Relaxed surfaces of ThFe2Ge2 (I4/mmm)

Miller indices refer to the conventional cell with roughly a = 4.1 Å, c = 10.3 Å. A slab's termination, or an adsorbate's site, needn't be the most stable one. Unless it was free, the lattice is the bulk crystal's, which may come from another functional.

A (001) slab (12 Fe, 12 Ge and 6 Th atoms), relaxed in r2SCAN with the first 10 atoms held:
30
Lattice="5.9184 0 0 0 5.7202 0 0 0 29.9331" pbc="T T F"
Ge 2.959 0 13.018
Ge 0 2.86 13.018
Fe 1.48 1.43 14.311
Fe 4.439 1.43 14.311
Fe 1.48 4.29 14.311
Fe 4.439 4.29 14.311
Ge 0 0 15.604
Ge 2.959 2.86 15.604
Th 2.959 0 16.915
Th 0 2.86 16.915
Ge 0 0 7.981
Ge 2.959 2.86 7.981
Fe 1.48 1.43 9.158
Fe 4.439 1.43 9.158
Fe 1.48 4.29 9.158
Fe 4.439 4.29 9.158
Ge 2.959 0 10.41
Ge 0 2.86 10.41
Th 0 0 11.622
Th 2.959 2.86 11.622
Ge 0 0 18.261
Ge 2.959 2.86 18.261
Fe 1.48 1.43 19.556
Fe 4.439 1.43 19.556
Fe 1.48 4.29 19.556
Fe 4.439 4.29 19.556
Ge 2.959 0 20.922
Ge 0 2.86 20.922
Th 0 0 21.704
Th 2.959 2.86 21.704

A (103) slab (20 Fe, 20 Ge and 10 Th atoms), relaxed in r2SCAN:
50
Lattice="8.2825 0 0 -1.836 8.0235 0 0 0 27.559" pbc="T T F"
Ge 7.019 1.604 8.136
Ge 6.101 5.616 8.136
Fe 1.027 2.278 8.213
Fe 0.109 6.29 8.213
Ge 2.631 0.544 8.636
Ge 1.713 4.556 8.636
Th 4.457 3.088 8.664
Th 3.539 7.1 8.664
Fe -0.702 3.87 9.091
Fe -1.62 7.882 9.091
Fe 6.365 1.579 10.562
Fe 5.447 5.59 10.562
Ge 4.069 0.811 10.843
Ge 3.151 4.823 10.843
Th 1.313 2.302 11.125
Th 0.395 6.314 11.125
Ge 6.832 3.771 11.44
Ge 5.914 7.783 11.44
Fe 4.551 3.014 11.707
Fe 3.633 7.026 11.707
Fe 3.323 0.759 13.158
Fe 2.405 4.771 13.158
Ge 1.048 0.037 13.519
Ge 0.13 4.049 13.519
Th 6.549 1.499 13.779
Th 5.631 5.51 13.779
Ge 3.768 2.96 14.04
Ge 2.85 6.972 14.04
Fe 1.493 2.238 14.401
Fe 0.575 6.25 14.401
Fe -0.652 3.995 15.852
Fe -1.57 8.007 15.852
Ge 5.349 3.238 16.119
Ge 4.431 7.25 16.119
Th 3.504 0.695 16.434
Th 2.586 4.707 16.434
Ge 0.747 2.186 16.716
Ge -0.171 6.198 16.716
Fe 6.734 1.419 16.997
Fe 5.816 5.43 16.997
Fe 4.6 3.139 18.468
Fe 3.682 7.151 18.468
Ge 2.186 2.453 18.923
Th -0.558 3.921 18.895
Ge 1.268 6.465 18.923
Th -1.476 7.933 18.895
Fe 3.79 0.72 19.346
Fe 2.872 4.731 19.346
Ge 6.08 1.393 19.423
Ge 5.162 5.405 19.423

A (105) slab (24 Fe, 24 Ge and 12 Th atoms), relaxed in r2SCAN with the first 26 atoms held:
60
Lattice="8.2309 0 0 -2.4081 11.5263 0 0 0 26.5304" pbc="T T F"
Fe 1.918 7.199 11.062
Fe 6.033 7.199 11.062
Ge 1.847 9.618 11.287
Ge 5.963 9.618 11.287
Th 2.128 0.519 11.527
Th 6.243 0.519 11.527
Ge 0 2.945 11.767
Ge 4.115 2.945 11.767
Fe -0.07 5.364 11.991
Fe 4.045 5.364 11.991
Fe 2.058 3.53 12.921
Fe 6.173 3.53 12.921
Ge 1.988 5.949 13.145
Ge 6.103 5.949 13.145
Th -0.14 8.376 13.385
Th 3.975 8.376 13.385
Ge 1.848 10.802 13.625
Ge 5.963 10.802 13.625
Fe 0.07 1.695 13.85
Fe 4.186 1.695 13.85
Fe -0.21 11.387 14.779
Fe 3.905 11.387 14.779
Ge 2.128 2.279 15.004
Ge 6.243 2.279 15.004
Th 0 4.706 15.244
Th 4.115 4.706 15.244
Ge -0.222 10.232 7.959
Ge 3.893 10.232 7.959
Th 1.868 8.098 8.213
Th 5.984 8.098 8.213
Fe 2.057 0.965 8.638
Fe 6.172 0.965 8.638
Fe 1.791 10.959 9.187
Fe 5.906 10.959 9.187
Ge -0.012 1.978 9.302
Ge 4.103 1.978 9.302
Ge -0.13 6.525 9.812
Ge 3.986 6.525 9.812
Th 2.007 4.238 9.899
Th 6.122 4.238 9.899
Fe -0.226 8.982 10.156
Fe 3.889 8.982 10.156
Ge 2.03 7.113 15.492
Ge 6.146 7.113 15.492
Fe 1.899 9.553 15.756
Fe 6.014 9.553 15.756
Fe -0.018 7.902 16.511
Fe 4.097 7.902 16.511
Th 0.103 0.954 16.915
Th 4.219 0.954 16.915
Ge -0.2 10.249 16.997
Ge 3.915 10.249 16.997
Ge 2.123 3.223 17.465
Ge 6.239 3.223 17.465
Fe 1.936 5.765 17.524
Fe 6.052 5.765 17.524
Fe 0.054 4.257 18.141
Fe 4.169 4.257 18.141
Ge -0.108 6.582 18.473
Ge 4.008 6.582 18.473

A (116) slab (16 Fe, 16 Ge and 8 Th atoms), relaxed in r2SCAN:
40
Lattice="5.7202 0 0 0 10.2925 0 0 0 26.8349" pbc="T T F"
Ge 0 7.162 7.818
Ge 0 2.941 8.406
Fe 1.168 5.128 8.414
Fe 4.552 5.128 8.414
Th 0 10.151 8.458
Ge 2.86 9.694 9.222
Fe 1.536 7.643 9.651
Fe 4.184 7.643 9.651
Th 2.86 2.452 9.788
Ge 2.86 5.653 10.062
Ge 0 1.896 10.829
Fe 1.342 10.179 11.145
Fe 4.378 10.179 11.145
Th 0 5.014 11.205
Ge 0 8.197 11.5
Ge 2.86 4.409 12.366
Fe 1.518 2.421 12.648
Fe 4.202 2.421 12.648
Th 2.86 7.598 12.633
Ge 2.86 0.443 12.981
Ge 0 6.966 13.851
Fe 1.342 4.988 14.183
Fe 4.378 4.988 14.183
Th 0 10.103 14.198
Ge 0 3 14.466
Ge 2.86 9.505 15.332
Th 2.86 2.395 15.626
Fe 1.518 7.523 15.687
Fe 4.202 7.523 15.687
Ge 2.86 5.513 16.003
Ge 0 1.756 16.77
Th 0 4.957 17.044
Fe 1.324 10.059 17.181
Fe 4.396 10.059 17.181
Ge 0 8.007 17.61
Fe 1.692 2.281 18.418
Fe 4.028 2.281 18.418
Ge 2.86 4.468 18.426
Th 2.86 7.55 18.374
Ge 2.86 0.247 19.014
